Relaxed surfaces of NiHfTi12O28 (C2/m)

Miller indices refer to the conventional cell with roughly a = 19.0 Å, b = 6.5 Å, c = 7.1 Å, beta = 94.7°. A slab's termination, or an adsorbate's site, needn't be the most stable one. Unless it was free, the lattice is the bulk crystal's, which may come from another functional.

A (110) slab (2 Hf, 2 Ni, 56 O and 24 Ti atoms), relaxed in r2SCAN+U with the first 24 atoms held:
84
Lattice="7.1334 0 0 -0.7822 10.0148 0 0 0 27.9441" pbc="T T F"
O 1.635 9.935 6.222
O 0.203 7.678 6.463
O 1.077 2.458 7.022
Ti 1.947 8.255 7.024
O 4.091 9.006 7.048
Ti 5.879 8.255 7.305
O 2.763 6.675 7.513
O 7.066 -0.001 7.62
Ti 1.783 0.884 7.594
O 3.581 1.542 8.041
Ti 5.225 0.588 8.069
O -0.071 5.051 8.126
O 5.825 2.459 8.342
Ti 0.48 3.347 8.502
O 1.512 9.03 8.605
O 2.428 3.928 8.817
O 5.723 7.394 8.911
Ti 4.16 3.164 9.018
O 4.708 4.989 9.284
Hf 2.78 5.869 9.289
O 1.115 1.622 9.471
Ni 6.399 5.76 9.664
O 5.246 0 9.759
O 0.923 6.599 9.933
O 3.285 7.632 10.265
O -0.132 4.144 10.369
Ti 1.473 8.386 10.509
O 4.051 2.552 10.69
Ti 5.089 8.206 10.694
O -0.263 9.148 10.754
O 2.839 0.125 11.11
Ti 1.076 0.992 11.16
O 5.713 6.589 11.286
Ti 4.661 0.815 11.535
O 2.8 5.097 11.517
O 6.43 1.686 11.636
O 1.601 2.672 12.016
Ti -0.191 3.508 12.172
O 4.499 9.195 12.189
Ti 3.341 3.458 12.413
O 1.535 7.728 12.38
O 5.201 4.2 12.566
O 0.361 5.239 12.882
Ti 2.224 5.981 13.036
O 4.027 1.711 13.068
O 1.063 0.245 13.26
Ti 5.756 5.929 13.277
O 3.961 6.768 13.432
O 6.265 7.753 13.812
O 2.762 4.343 13.932
Ti 0.901 8.625 13.912
O -0.151 2.85 14.163
Ti 4.487 8.447 14.289
O 2.723 9.315 14.338
O 5.825 0.292 14.695
Ti 0.473 1.233 14.756
O 1.51 6.888 14.759
Ti 4.089 1.052 14.939
O 5.694 5.295 15.079
O 2.277 1.807 15.184
O 4.64 2.84 15.515
O 0.318 9.44 15.689
Ni 6.297 3.68 15.786
O 4.445 7.818 15.977
Hf 2.783 3.57 16.162
O 0.854 4.45 16.165
Ti 1.402 6.276 16.431
O 6.972 2.045 16.538
O 3.134 5.511 16.633
O 4.05 0.409 16.844
Ti 5.082 6.093 16.948
O -0.264 6.981 17.105
O 5.632 4.389 17.324
O 1.981 7.897 17.41
Ti 0.337 8.852 17.379
O 5.629 9.44 17.829
O 2.796 2.764 17.936
Ti 3.778 8.556 17.854
Ti 6.816 1.184 18.145
O 1.469 0.432 18.4
Ti 3.615 1.185 18.425
O 4.486 6.983 18.427
O 5.358 1.761 18.987
O 3.144 9.52 19.227
